Relaxed structures from a DFT study of an adlayer of CH3O on Ir(211)

They can include metastable forms and reference structures, such as a clean host or a free molecule. Learned potentials proposed many of the starting structures, and made any amorphous part.

A slab (C4H12Ir72O4), relaxed in rev-vdW-DF2 with the first 36 atoms held:
92
Lattice="10.5678 0 0 -2.1136 10.3543 0 0 0 27.5" pbc="T T F"
Ir 9.511 0.863 6
Ir 7.397 2.589 6
Ir 5.284 4.314 6
Ir 3.17 6.04 6
Ir 1.057 7.766 6
Ir -1.057 9.492 6
Ir 3.523 0 6.788
Ir 1.409 1.726 6.788
Ir -0.705 3.451 6.788
Ir 7.75 5.177 6.788
Ir 5.636 6.903 6.788
Ir 3.523 8.629 6.788
Ir 5.988 0.863 7.575
Ir 3.875 2.589 7.575
Ir 1.761 4.314 7.575
Ir -0.352 6.04 7.575
Ir 8.102 7.766 7.575
Ir 5.988 9.492 7.575
Ir 0 0 8.363
Ir 8.454 1.726 8.363
Ir 6.341 3.451 8.363
Ir 4.227 5.177 8.363
Ir 2.114 6.903 8.363
Ir 0 8.629 8.363
Ir 2.466 0.863 9.151
Ir 0.352 2.589 9.151
Ir 8.806 4.314 9.151
Ir 6.693 6.04 9.151
Ir 4.579 7.766 9.151
Ir 2.466 9.492 9.151
Ir 7.045 0 9.938
Ir 4.932 1.726 9.938
Ir 2.818 3.451 9.938
Ir 0.705 5.177 9.938
Ir -1.409 6.903 9.938
Ir 7.045 8.629 9.938
Ir 9.494 0.84 10.708
Ir 7.383 2.571 10.716
Ir 5.265 4.293 10.708
Ir 3.154 6.016 10.712
Ir 1.038 7.743 10.716
Ir -1.077 9.471 10.712
Ir 1.396 1.707 11.452
Ir 9.845 3.437 11.46
Ir 7.74 5.156 11.46
Ir 5.621 6.886 11.452
Ir 3.508 8.608 11.46
Ir 1.392 10.335 11.46
Ir 5.997 0.873 12.256
Ir 3.892 2.604 12.307
Ir 1.749 4.339 12.281
Ir 8.129 7.758 12.281
Ir 6 9.512 12.307
Ir -0.342 6.053 12.38
Ir 0.015 0.018 13.126
Ir 8.462 1.737 13.142
Ir 6.35 3.461 13.142
Ir 4.242 5.195 13.126
Ir 2.132 6.916 13.124
Ir 0.009 8.649 13.124
Ir 2.473 0.857 13.765
Ir 0.324 2.553 13.762
Ir 8.784 4.287 13.773
Ir 6.663 6.005 13.762
Ir 4.572 7.771 13.765
Ir 2.445 9.466 13.771
Ir 2.802 3.372 14.527
Ir 6.971 8.596 14.527
Ir 4.863 1.701 14.554
Ir 0.763 5.077 14.599
Ir 9.049 6.941 14.599
Ir 4.921 10.282 14.553
O 6.156 1.069 16.072
O -0.222 6.199 16.085
H 7.484 2.695 16.172
O 2.035 4.374 16.175
H 3.473 5.919 16.194
O 8.106 8.043 16.175
H -1.268 9.784 16.201
C 6.927 2.012 16.835
H 9.047 4.691 16.769
C 2.829 5.346 16.879
C -1.67 9.017 16.88
C -0.828 5.457 17.156
H 2.15 6.037 17.403
H -0.835 8.495 17.374
H 7.631 1.448 17.465
H 6.233 2.589 17.465
H 3.449 4.802 17.608
H 8.248 9.487 17.635
H -0.031 4.966 17.735
H 9.185 6.16 17.795

A slab (C4H12Ir72O4), relaxed in rev-vdW-DF2 with the first 36 atoms held:
92
Lattice="10.5678 0 0 -2.1136 10.3543 0 0 0 27.5" pbc="T T F"
Ir 9.511 0.863 6
Ir 7.397 2.589 6
Ir 5.284 4.314 6
Ir 3.17 6.04 6
Ir 1.057 7.766 6
Ir -1.057 9.492 6
Ir 3.523 0 6.788
Ir 1.409 1.726 6.788
Ir -0.705 3.451 6.788
Ir 7.75 5.177 6.788
Ir 5.636 6.903 6.788
Ir 3.523 8.629 6.788
Ir 5.988 0.863 7.575
Ir 3.875 2.589 7.575
Ir 1.761 4.314 7.575
Ir -0.352 6.04 7.575
Ir 8.102 7.766 7.575
Ir 5.988 9.492 7.575
Ir 0 0 8.363
Ir 8.454 1.726 8.363
Ir 6.341 3.451 8.363
Ir 4.227 5.177 8.363
Ir 2.114 6.903 8.363
Ir 0 8.629 8.363
Ir 2.466 0.863 9.151
Ir 0.352 2.589 9.151
Ir 8.806 4.314 9.151
Ir 6.693 6.04 9.151
Ir 4.579 7.766 9.151
Ir 2.466 9.492 9.151
Ir 7.045 0 9.938
Ir 4.932 1.726 9.938
Ir 2.818 3.451 9.938
Ir 0.705 5.177 9.938
Ir -1.409 6.903 9.938
Ir 7.045 8.629 9.938
Ir 9.498 0.84 10.713
Ir 7.378 2.574 10.712
Ir 5.263 4.29 10.711
Ir 3.157 6.018 10.713
Ir 1.037 7.751 10.712
Ir -1.077 9.467 10.711
Ir 1.393 1.71 11.455
Ir 9.847 3.43 11.46
Ir 7.735 5.161 11.453
Ir 5.621 6.887 11.455
Ir 3.506 8.607 11.46
Ir 1.395 10.339 11.453
Ir 6.012 0.864 12.29
Ir 3.889 2.606 12.308
Ir 1.759 4.334 12.294
Ir -0.328 6.041 12.29
Ir 8.117 7.783 12.308
Ir 5.986 9.511 12.294
Ir 0.018 0.018 13.134
Ir 8.463 1.737 13.129
Ir 6.349 3.47 13.132
Ir 4.246 5.195 13.134
Ir 2.122 6.915 13.128
Ir 0.008 8.648 13.132
Ir 2.457 0.857 13.761
Ir 0.33 2.572 13.77
Ir 8.784 4.283 13.76
Ir 6.684 6.035 13.761
Ir 4.557 7.75 13.769
Ir 2.443 9.46 13.759
Ir 4.843 1.698 14.553
Ir 2.839 3.365 14.556
Ir 0.665 5.158 14.589
Ir 9.07 6.875 14.553
Ir 7.066 8.543 14.556
Ir 4.891 10.336 14.589
H 9.784 0.858 16.13
O 2.032 4.475 16.099
H 3.453 6.032 16.128
O 6.256 9.651 16.099
O 5.985 1.039 16.155
O -0.356 6.215 16.154
C 9.136 0.283 16.811
H 8.893 4.7 16.786
C 2.801 5.462 16.809
H 2.545 9.884 16.788
C 5.39 0.248 17.195
C -0.951 5.424 17.195
H 8.434 0.968 17.314
H 2.101 6.151 17.308
H 3.414 4.935 17.557
H 7.639 10.112 17.557
H -0.15 4.883 17.723
H 4.077 10.054 17.718
H 4.885 0.933 17.894
H 9.104 6.108 17.889

A slab (C4H12Ir72O4), relaxed in rev-vdW-DF2 with the first 36 atoms held:
92
Lattice="10.5678 0 0 -2.1136 10.3543 0 0 0 27.5" pbc="T T F"
Ir 9.511 0.863 6
Ir 7.397 2.589 6
Ir 5.284 4.314 6
Ir 3.17 6.04 6
Ir 1.057 7.766 6
Ir -1.057 9.492 6
Ir 3.523 0 6.788
Ir 1.409 1.726 6.788
Ir -0.705 3.451 6.788
Ir 7.75 5.177 6.788
Ir 5.636 6.903 6.788
Ir 3.523 8.629 6.788
Ir 5.988 0.863 7.575
Ir 3.875 2.589 7.575
Ir 1.761 4.314 7.575
Ir -0.352 6.04 7.575
Ir 8.102 7.766 7.575
Ir 5.988 9.492 7.575
Ir 0 0 8.363
Ir 8.454 1.726 8.363
Ir 6.341 3.451 8.363
Ir 4.227 5.177 8.363
Ir 2.114 6.903 8.363
Ir 0 8.629 8.363
Ir 2.466 0.863 9.151
Ir 0.352 2.589 9.151
Ir 8.806 4.314 9.151
Ir 6.693 6.04 9.151
Ir 4.579 7.766 9.151
Ir 2.466 9.492 9.151
Ir 7.045 0 9.938
Ir 4.932 1.726 9.938
Ir 2.818 3.451 9.938
Ir 0.705 5.177 9.938
Ir -1.409 6.903 9.938
Ir 7.045 8.629 9.938
Ir 9.496 0.845 10.715
Ir 7.379 2.568 10.711
Ir 5.269 4.289 10.71
Ir 3.152 6.017 10.718
Ir 1.035 7.746 10.71
Ir -1.073 9.469 10.711
Ir 1.39 1.714 11.46
Ir 9.856 3.431 11.46
Ir 7.736 5.161 11.451
Ir 5.622 6.884 11.457
Ir 3.507 8.611 11.457
Ir 1.396 10.337 11.451
Ir 6.005 0.88 12.315
Ir 3.865 2.614 12.281
Ir -0.326 6.035 12.281
Ir 8.115 7.786 12.315
Ir 5.998 9.503 12.258
Ir 1.773 4.33 12.398
Ir 0.008 0.013 13.145
Ir 8.466 1.737 13.146
Ir 6.352 3.47 13.127
Ir 4.25 5.192 13.119
Ir 2.123 6.928 13.119
Ir 0.016 8.643 13.126
Ir 2.437 0.826 13.753
Ir 0.331 2.562 13.78
Ir 8.776 4.279 13.753
Ir 6.68 6.045 13.764
Ir 4.562 7.745 13.77
Ir 2.473 9.479 13.764
Ir 4.905 1.638 14.531
Ir 9.078 6.86 14.531
Ir 2.899 3.345 14.594
Ir 0.584 5.236 14.594
Ir 7.04 8.558 14.557
Ir 4.863 10.335 14.557
O 2 4.607 16.005
H 3.334 6.236 16.026
O 6.162 9.704 16.073
H 9.604 0.979 16.173
O 4.044 2.536 16.21
O -0.435 6.201 16.21
H 2.765 0.945 16.734
H 8.818 4.645 16.745
C 2.789 5.572 16.717
C 9.047 0.295 16.834
C 3.348 1.761 17.195
C -1.055 5.37 17.2
H 3.51 5.025 17.345
H 2.11 6.171 17.343
H 8.353 0.872 17.465
H 7.638 10.085 17.464
H 2.669 2.43 17.747
H -0.264 4.829 17.744
H 4.096 1.336 17.883
H 8.961 6.024 17.894

A slab (C6H18Ir72O6), relaxed in rev-vdW-DF2 with the first 36 atoms held:
102
Lattice="10.5678 0 0 -2.1136 10.3543 0 0 0 27.5" pbc="T T F"
Ir 9.511 0.863 6
Ir 7.397 2.589 6
Ir 5.284 4.314 6
Ir 3.17 6.04 6
Ir 1.057 7.766 6
Ir -1.057 9.492 6
Ir 3.523 0 6.788
Ir 1.409 1.726 6.788
Ir -0.705 3.451 6.788
Ir 7.75 5.177 6.788
Ir 5.636 6.903 6.788
Ir 3.523 8.629 6.788
Ir 5.988 0.863 7.575
Ir 3.875 2.589 7.575
Ir 1.761 4.314 7.575
Ir -0.352 6.04 7.575
Ir 8.102 7.766 7.575
Ir 5.988 9.492 7.575
Ir 0 0 8.363
Ir 8.454 1.726 8.363
Ir 6.341 3.451 8.363
Ir 4.227 5.177 8.363
Ir 2.114 6.903 8.363
Ir 0 8.629 8.363
Ir 2.466 0.863 9.151
Ir 0.352 2.589 9.151
Ir 8.806 4.314 9.151
Ir 6.693 6.04 9.151
Ir 4.579 7.766 9.151
Ir 2.466 9.492 9.151
Ir 7.045 0 9.938
Ir 4.932 1.726 9.938
Ir 2.818 3.451 9.938
Ir 0.705 5.177 9.938
Ir -1.409 6.903 9.938
Ir 7.045 8.629 9.938
Ir 9.493 0.841 10.713
Ir 7.378 2.565 10.698
Ir 5.266 4.293 10.713
Ir 3.151 6.017 10.698
Ir 1.039 7.744 10.713
Ir -1.076 9.468 10.698
Ir 1.402 1.709 11.454
Ir 9.849 3.442 11.454
Ir 7.743 5.161 11.454
Ir 5.621 6.893 11.454
Ir 3.516 8.612 11.454
Ir 1.394 10.345 11.454
Ir 6 0.877 12.294
Ir 1.773 4.328 12.294
Ir 8.113 7.78 12.294
Ir 3.891 2.608 12.378
Ir -0.337 6.059 12.378
Ir 6.004 9.511 12.378
Ir 0.025 0.018 13.11
Ir 8.467 1.754 13.111
Ir 6.365 3.469 13.111
Ir 4.24 5.205 13.111
Ir 2.138 6.921 13.11
Ir 0.012 8.656 13.11
Ir 0.322 2.552 13.739
Ir 6.663 6.003 13.74
Ir 2.436 9.455 13.739
Ir 2.446 0.839 13.769
Ir 8.787 4.29 13.769
Ir 4.559 7.741 13.769
Ir 6.955 0.031 14.591
Ir 4.979 1.644 14.591
Ir 2.729 3.482 14.591
Ir 0.753 5.095 14.591
Ir 9.069 6.934 14.591
Ir 7.093 8.548 14.591
H 9.687 1.084 15.924
H 5.468 4.526 15.927
H 1.238 7.983 15.918
O 4.136 2.908 16
O -0.09 6.362 15.996
O 6.249 9.813 15.998
O 5.955 0.823 16.271
O 1.73 4.277 16.272
O 8.072 7.729 16.272
H 0.414 2.682 16.639
H 6.764 6.128 16.641
H 2.532 9.575 16.632
C 9.167 0.446 16.656
C 4.941 3.893 16.658
C 0.716 7.348 16.652
C 1.031 3.421 17.175
C 7.373 6.874 17.176
C 3.14 10.319 17.172
H 8.5 1.063 17.279
H 5.675 3.363 17.287
H 4.274 4.514 17.278
H 1.453 6.82 17.278
H 0.049 7.968 17.273
H 7.792 10.271 17.28
H 4.596 0.588 17.802
H 1.773 2.896 17.799
H 0.382 4.046 17.812
H 8.115 6.356 17.807
H 6.718 7.498 17.806
H 3.881 9.799 17.802

A slab (C6H18Ir72O6), relaxed in rev-vdW-DF2 with the first 36 atoms held:
102
Lattice="10.5678 0 0 -2.1136 10.3543 0 0 0 27.5" pbc="T T F"
Ir 9.511 0.863 6
Ir 7.397 2.589 6
Ir 5.284 4.314 6
Ir 3.17 6.04 6
Ir 1.057 7.766 6
Ir -1.057 9.492 6
Ir 3.523 0 6.788
Ir 1.409 1.726 6.788
Ir -0.705 3.451 6.788
Ir 7.75 5.177 6.788
Ir 5.636 6.903 6.788
Ir 3.523 8.629 6.788
Ir 5.988 0.863 7.575
Ir 3.875 2.589 7.575
Ir 1.761 4.314 7.575
Ir -0.352 6.04 7.575
Ir 8.102 7.766 7.575
Ir 5.988 9.492 7.575
Ir 0 0 8.363
Ir 8.454 1.726 8.363
Ir 6.341 3.451 8.363
Ir 4.227 5.177 8.363
Ir 2.114 6.903 8.363
Ir 0 8.629 8.363
Ir 2.466 0.863 9.151
Ir 0.352 2.589 9.151
Ir 8.806 4.314 9.151
Ir 6.693 6.04 9.151
Ir 4.579 7.766 9.151
Ir 2.466 9.492 9.151
Ir 7.045 0 9.938
Ir 4.932 1.726 9.938
Ir 2.818 3.451 9.938
Ir 0.705 5.177 9.938
Ir -1.409 6.903 9.938
Ir 7.045 8.629 9.938
Ir 9.493 0.841 10.713
Ir 7.378 2.565 10.697
Ir 5.266 4.293 10.713
Ir 3.151 6.017 10.697
Ir 1.039 7.744 10.713
Ir -1.076 9.468 10.697
Ir 1.402 1.709 11.454
Ir 9.849 3.442 11.454
Ir 7.743 5.161 11.454
Ir 5.621 6.893 11.454
Ir 3.516 8.612 11.454
Ir 1.394 10.344 11.454
Ir 6 0.877 12.294
Ir 1.773 4.328 12.294
Ir 8.113 7.78 12.294
Ir 3.891 2.608 12.377
Ir -0.337 6.059 12.377
Ir 6.005 9.511 12.377
Ir 0.025 0.018 13.11
Ir 8.467 1.753 13.11
Ir 6.365 3.469 13.11
Ir 4.24 5.205 13.11
Ir 2.138 6.921 13.11
Ir 0.013 8.656 13.11
Ir 0.323 2.552 13.739
Ir 6.663 6.004 13.739
Ir 2.436 9.455 13.739
Ir 2.446 0.838 13.769
Ir 8.787 4.29 13.769
Ir 4.56 7.741 13.769
Ir 6.957 0.031 14.591
Ir 4.98 1.644 14.591
Ir 2.729 3.482 14.591
Ir 0.753 5.096 14.591
Ir 9.069 6.933 14.591
Ir 7.093 8.547 14.591
H 9.691 1.088 15.919
H 5.471 4.532 15.92
H 1.233 7.991 15.921
O 4.14 2.913 15.996
O -0.088 6.364 15.996
O 6.255 9.817 15.996
O 5.959 0.826 16.271
O 1.733 4.28 16.27
O 8.07 7.728 16.271
H 0.427 2.678 16.641
H 6.763 6.127 16.639
H 2.56 9.561 16.64
C 9.174 0.449 16.653
C 4.946 3.898 16.653
C 0.716 7.351 16.654
C 1.034 3.425 17.176
C 7.371 6.872 17.175
C 3.148 10.324 17.176
H 8.508 1.065 17.279
H 5.68 3.368 17.282
H 4.279 4.52 17.272
H 1.456 6.822 17.275
H 0.049 7.966 17.28
H 7.801 10.274 17.274
H 4.587 0.591 17.789
H 1.778 2.911 17.808
H 0.378 4.051 17.804
H 8.114 6.356 17.806
H 6.715 7.498 17.804
H 3.892 9.828 17.822

A slab (C6H18Ir72O6), relaxed in rev-vdW-DF2 with the first 36 atoms held:
102
Lattice="10.5678 0 0 -2.1136 10.3543 0 0 0 27.5" pbc="T T F"
Ir 9.511 0.863 6
Ir 7.397 2.589 6
Ir 5.284 4.314 6
Ir 3.17 6.04 6
Ir 1.057 7.766 6
Ir -1.057 9.492 6
Ir 3.523 0 6.788
Ir 1.409 1.726 6.788
Ir -0.705 3.451 6.788
Ir 7.75 5.177 6.788
Ir 5.636 6.903 6.788
Ir 3.523 8.629 6.788
Ir 5.988 0.863 7.575
Ir 3.875 2.589 7.575
Ir 1.761 4.314 7.575
Ir -0.352 6.04 7.575
Ir 8.102 7.766 7.575
Ir 5.988 9.492 7.575
Ir 0 0 8.363
Ir 8.454 1.726 8.363
Ir 6.341 3.451 8.363
Ir 4.227 5.177 8.363
Ir 2.114 6.903 8.363
Ir 0 8.629 8.363
Ir 2.466 0.863 9.151
Ir 0.352 2.589 9.151
Ir 8.806 4.314 9.151
Ir 6.693 6.04 9.151
Ir 4.579 7.766 9.151
Ir 2.466 9.492 9.151
Ir 7.045 0 9.938
Ir 4.932 1.726 9.938
Ir 2.818 3.451 9.938
Ir 0.705 5.177 9.938
Ir -1.409 6.903 9.938
Ir 7.045 8.629 9.938
Ir 9.492 0.839 10.697
Ir 7.38 2.567 10.713
Ir 5.265 4.291 10.697
Ir 3.153 6.018 10.713
Ir 1.038 7.742 10.697
Ir -1.075 9.47 10.713
Ir 1.394 1.716 11.454
Ir 9.857 3.435 11.454
Ir 7.735 5.167 11.454
Ir 5.63 6.886 11.454
Ir 3.508 8.619 11.454
Ir 1.402 10.338 11.454
Ir 3.886 2.602 12.294
Ir -0.341 6.054 12.294
Ir 6 9.505 12.294
Ir 6.004 0.882 12.378
Ir 1.777 4.334 12.377
Ir 8.118 7.785 12.378
Ir 0.013 0.028 13.11
Ir 8.479 1.744 13.11
Ir 6.353 3.479 13.11
Ir 4.252 5.195 13.11
Ir 2.126 6.931 13.11
Ir 0.025 8.646 13.11
Ir 2.437 0.827 13.74
Ir 8.777 4.278 13.739
Ir 4.55 7.73 13.739
Ir 0.332 2.564 13.769
Ir 6.673 6.015 13.769
Ir 2.446 9.467 13.769
Ir 4.843 1.757 14.591
Ir 2.866 3.37 14.591
Ir 0.616 5.208 14.591
Ir -1.361 6.822 14.591
Ir 6.956 8.66 14.591
Ir 4.98 10.273 14.591
H 7.581 2.815 15.916
H 3.355 6.263 15.919
H -0.879 9.716 15.921
O 6.257 1.191 15.995
O 2.029 4.641 15.995
O 8.367 8.09 15.996
O 3.845 2.553 16.271
O -0.381 6.003 16.271
O 5.959 9.457 16.271
H 2.549 0.943 16.643
C 7.062 2.178 16.65
H 8.88 4.402 16.64
H 4.663 7.847 16.643
C 2.834 5.626 16.652
C -1.395 9.076 16.653
C 3.144 1.7 17.177
C 9.488 5.148 17.176
C 5.26 8.604 17.178
H 7.802 1.649 17.273
H 6.396 2.795 17.274
H 3.572 5.096 17.276
H 2.168 6.244 17.276
H -0.654 8.546 17.274
H 8.506 9.69 17.281
H 3.886 1.198 17.821
H 2.476 2.326 17.793
H -0.336 4.633 17.806
H 8.832 5.774 17.805
H 6.002 8.101 17.82
H 4.593 9.229 17.795

A slab (C6H18Ir72O6), relaxed in rev-vdW-DF2 with the first 36 atoms held:
102
Lattice="10.5678 0 0 -2.1136 10.3543 0 0 0 27.5" pbc="T T F"
Ir 9.511 0.863 6
Ir 7.397 2.589 6
Ir 5.284 4.314 6
Ir 3.17 6.04 6
Ir 1.057 7.766 6
Ir -1.057 9.492 6
Ir 3.523 0 6.788
Ir 1.409 1.726 6.788
Ir -0.705 3.451 6.788
Ir 7.75 5.177 6.788
Ir 5.636 6.903 6.788
Ir 3.523 8.629 6.788
Ir 5.988 0.863 7.575
Ir 3.875 2.589 7.575
Ir 1.761 4.314 7.575
Ir -0.352 6.04 7.575
Ir 8.102 7.766 7.575
Ir 5.988 9.492 7.575
Ir 0 0 8.363
Ir 8.454 1.726 8.363
Ir 6.341 3.451 8.363
Ir 4.227 5.177 8.363
Ir 2.114 6.903 8.363
Ir 0 8.629 8.363
Ir 2.466 0.863 9.151
Ir 0.352 2.589 9.151
Ir 8.806 4.314 9.151
Ir 6.693 6.04 9.151
Ir 4.579 7.766 9.151
Ir 2.466 9.492 9.151
Ir 7.045 0 9.938
Ir 4.932 1.726 9.938
Ir 2.818 3.451 9.938
Ir 0.705 5.177 9.938
Ir -1.409 6.903 9.938
Ir 7.045 8.629 9.938
Ir 9.492 0.84 10.695
Ir 7.378 2.567 10.715
Ir 5.263 4.289 10.697
Ir 3.153 6.017 10.715
Ir 1.038 7.742 10.695
Ir -1.075 9.469 10.706
Ir 7.737 5.167 11.449
Ir 5.629 6.888 11.449
Ir 1.394 1.718 11.455
Ir 9.85 3.434 11.455
Ir 3.508 8.612 11.455
Ir 1.404 10.338 11.455
Ir 3.887 2.604 12.295
Ir -0.336 6.046 12.284
Ir 5.992 9.508 12.284
Ir 6.006 0.882 12.385
Ir 1.777 4.335 12.385
Ir 8.119 7.786 12.358
Ir 0.012 0.036 13.086
Ir 8.476 1.732 13.106
Ir 6.354 3.48 13.112
Ir 4.252 5.196 13.113
Ir 2.116 6.925 13.106
Ir 0.033 8.648 13.086
Ir 2.433 0.823 13.734
Ir 8.781 4.297 13.74
Ir 4.567 7.738 13.74
Ir 0.325 2.567 13.769
Ir 6.669 6.011 13.762
Ir 2.451 9.46 13.769
Ir 4.834 1.751 14.591
Ir 2.862 3.361 14.591
Ir 0.598 5.22 14.596
Ir 9.159 6.848 14.604
Ir 6.991 8.618 14.603
Ir 4.995 10.259 14.596
O 8.755 8.567 15.723
H 7.574 2.804 15.931
H 3.339 6.259 15.93
O 6.256 1.177 15.991
O 2.015 4.638 15.991
O 3.77 2.46 16.275
O -0.44 5.979 16.281
O 5.946 9.391 16.28
H 2.445 0.835 16.496
H 8.788 4.398 16.612
H 4.656 7.768 16.608
C 7.051 2.163 16.659
C 2.822 5.614 16.658
C 3.031 1.554 17.098
C 8.699 8.499 17.148
C 5.136 8.599 17.15
C 9.514 5.028 17.151
H 7.787 1.636 17.288
H 6.375 2.774 17.28
H 3.562 5.075 17.274
H 2.16 6.224 17.293
H 8.041 7.69 17.503
H -0.845 8.324 17.515
H 8.321 9.466 17.515
H -0.266 4.386 17.579
H 4.356 9.246 17.587
H 3.746 1.004 17.732
H 2.347 2.145 17.73
H 9.001 5.573 17.962
H 5.774 8.198 17.955

A slab (C8H24Ir72O8), relaxed in rev-vdW-DF2 with the first 36 atoms held:
112
Lattice="10.5678 0 0 -2.1136 10.3543 0 0 0 27.5" pbc="T T F"
Ir 9.511 0.863 6
Ir 7.397 2.589 6
Ir 5.284 4.314 6
Ir 3.17 6.04 6
Ir 1.057 7.766 6
Ir -1.057 9.492 6
Ir 3.523 0 6.788
Ir 1.409 1.726 6.788
Ir -0.705 3.451 6.788
Ir 7.75 5.177 6.788
Ir 5.636 6.903 6.788
Ir 3.523 8.629 6.788
Ir 5.988 0.863 7.575
Ir 3.875 2.589 7.575
Ir 1.761 4.314 7.575
Ir -0.352 6.04 7.575
Ir 8.102 7.766 7.575
Ir 5.988 9.492 7.575
Ir 0 0 8.363
Ir 8.454 1.726 8.363
Ir 6.341 3.451 8.363
Ir 4.227 5.177 8.363
Ir 2.114 6.903 8.363
Ir 0 8.629 8.363
Ir 2.466 0.863 9.151
Ir 0.352 2.589 9.151
Ir 8.806 4.314 9.151
Ir 6.693 6.04 9.151
Ir 4.579 7.766 9.151
Ir 2.466 9.492 9.151
Ir 7.045 0 9.938
Ir 4.932 1.726 9.938
Ir 2.818 3.451 9.938
Ir 0.705 5.177 9.938
Ir -1.409 6.903 9.938
Ir 7.045 8.629 9.938
Ir 9.494 0.848 10.708
Ir 7.38 2.569 10.695
Ir 5.27 4.298 10.706
Ir 3.155 6.019 10.695
Ir 1.046 7.746 10.708
Ir -1.076 9.469 10.688
Ir 1.398 1.712 11.443
Ir 1.397 10.341 11.443
Ir 9.829 3.448 11.492
Ir 7.757 5.154 11.486
Ir 5.612 6.906 11.485
Ir 3.526 8.594 11.492
Ir 5.999 0.873 12.279
Ir 1.769 4.327 12.279
Ir 8.111 7.776 12.291
Ir 3.891 2.608 12.361
Ir -0.342 6.051 12.381
Ir 5.997 9.504 12.381
Ir 0.026 0.02 13.093
Ir 8.457 1.738 13.081
Ir 6.355 3.471 13.077
Ir 4.243 5.196 13.077
Ir 2.125 6.909 13.08
Ir 0.014 8.659 13.093
Ir 0.36 2.541 13.73
Ir 6.672 6.015 13.747
Ir 2.418 9.489 13.73
Ir 2.436 0.827 13.76
Ir 8.79 4.289 13.859
Ir 4.557 7.745 13.859
Ir 6.939 0.085 14.587
Ir 4.932 1.653 14.603
Ir 2.748 3.438 14.603
Ir 0.808 5.09 14.586
Ir 9.104 6.989 14.591
Ir 7.142 8.591 14.591
O 4.403 3.235 15.85
O 8.684 3.994 15.832
O 4.29 7.579 15.832
H 9.505 1.279 15.94
H 1.477 7.836 15.935
O -0.037 6.381 15.954
O 6.259 9.865 15.956
H 7.198 2.598 16.249
H 6.65 4.288 16.212
H 4.995 5.648 16.206
H 3.229 5.838 16.248
O 5.853 0.727 16.282
O 1.657 4.157 16.282
O 8.217 7.906 16.262
C 7.499 3.632 16.487
C 4.181 6.344 16.485
C 9.166 0.492 16.634
C 0.769 7.355 16.63
H 0.751 2.315 16.718
H 2.112 9.829 16.716
H 6.947 6.335 16.835
C 0.851 3.331 17.134
H 0.098 8.113 17.065
C 3.089 10.127 17.131
H 7.924 10.336 17.075
C 4.18 2.96 17.237
H -0.15 3.779 17.228
H 3.725 9.234 17.224
C 7.578 7.121 17.272
H 8.54 0.938 17.424
H 3.489 2.115 17.382
H 1.325 6.831 17.424
H 7.679 3.713 17.579
H 4.226 6.533 17.578
H 5.152 2.724 17.696
H 3.755 3.865 17.697
H 8.362 6.659 17.894
H 6.954 7.794 17.884
H 5.057 0.247 18.117
H 1.346 3.281 18.119

A slab (C8H24Ir72O8), relaxed in rev-vdW-DF2 with the first 36 atoms held:
112
Lattice="10.5678 0 0 -2.1136 10.3543 0 0 0 27.5" pbc="T T F"
Ir 9.511 0.863 6
Ir 7.397 2.589 6
Ir 5.284 4.314 6
Ir 3.17 6.04 6
Ir 1.057 7.766 6
Ir -1.057 9.492 6
Ir 3.523 0 6.788
Ir 1.409 1.726 6.788
Ir -0.705 3.451 6.788
Ir 7.75 5.177 6.788
Ir 5.636 6.903 6.788
Ir 3.523 8.629 6.788
Ir 5.988 0.863 7.575
Ir 3.875 2.589 7.575
Ir 1.761 4.314 7.575
Ir -0.352 6.04 7.575
Ir 8.102 7.766 7.575
Ir 5.988 9.492 7.575
Ir 0 0 8.363
Ir 8.454 1.726 8.363
Ir 6.341 3.451 8.363
Ir 4.227 5.177 8.363
Ir 2.114 6.903 8.363
Ir 0 8.629 8.363
Ir 2.466 0.863 9.151
Ir 0.352 2.589 9.151
Ir 8.806 4.314 9.151
Ir 6.693 6.04 9.151
Ir 4.579 7.766 9.151
Ir 2.466 9.492 9.151
Ir 7.045 0 9.938
Ir 4.932 1.726 9.938
Ir 2.818 3.451 9.938
Ir 0.705 5.177 9.938
Ir -1.409 6.903 9.938
Ir 7.045 8.629 9.938
Ir 9.494 0.848 10.708
Ir 7.38 2.569 10.695
Ir 5.27 4.297 10.706
Ir 3.155 6.019 10.695
Ir 1.046 7.746 10.708
Ir -1.076 9.469 10.688
Ir 1.398 1.711 11.443
Ir 1.397 10.341 11.443
Ir 9.829 3.448 11.492
Ir 7.757 5.154 11.485
Ir 5.612 6.905 11.485
Ir 3.526 8.594 11.492
Ir 5.999 0.873 12.279
Ir 1.769 4.327 12.279
Ir 8.11 7.776 12.291
Ir 3.89 2.608 12.361
Ir -0.342 6.051 12.381
Ir 5.997 9.504 12.381
Ir 0.026 0.02 13.092
Ir 8.457 1.738 13.081
Ir 6.355 3.47 13.077
Ir 4.243 5.195 13.077
Ir 2.125 6.909 13.08
Ir 0.014 8.658 13.092
Ir 0.36 2.541 13.73
Ir 6.672 6.014 13.747
Ir 2.417 9.489 13.73
Ir 2.436 0.827 13.76
Ir 8.79 4.288 13.859
Ir 4.558 7.744 13.859
Ir 6.939 0.084 14.586
Ir 4.933 1.653 14.603
Ir 2.746 3.437 14.604
Ir 0.809 5.091 14.586
Ir 9.104 6.99 14.591
Ir 7.141 8.591 14.591
O 8.683 3.994 15.831
O 4.29 7.578 15.832
H 9.501 1.283 15.934
O 4.402 3.233 15.851
H 1.467 7.85 15.931
O -0.037 6.384 15.954
O 6.26 9.866 15.955
H 7.196 2.597 16.25
H 6.649 4.288 16.212
H 4.988 5.645 16.21
O 5.854 0.727 16.282
O 1.655 4.159 16.282
H 3.222 5.841 16.25
O 8.215 7.905 16.263
C 7.498 3.632 16.487
C 4.176 6.345 16.486
C 9.168 0.495 16.63
C 0.767 7.361 16.628
H 0.711 2.332 16.697
H 2.106 9.844 16.727
H 6.939 6.338 16.831
C 0.845 3.336 17.132
H 0.092 8.113 17.07
C 3.091 10.127 17.133
H 7.929 10.341 17.067
C 4.177 2.957 17.237
H 3.718 9.226 17.207
H -0.141 3.808 17.252
C 7.574 7.119 17.27
H 8.544 0.938 17.423
H 3.487 2.109 17.38
H 1.331 6.839 17.418
H 7.677 3.714 17.579
H 4.221 6.535 17.579
H 5.148 2.721 17.697
H 3.75 3.86 17.697
H 8.357 6.65 17.889
H 6.955 7.792 17.887
H 5.077 0.24 18.124
H 1.356 3.253 18.106
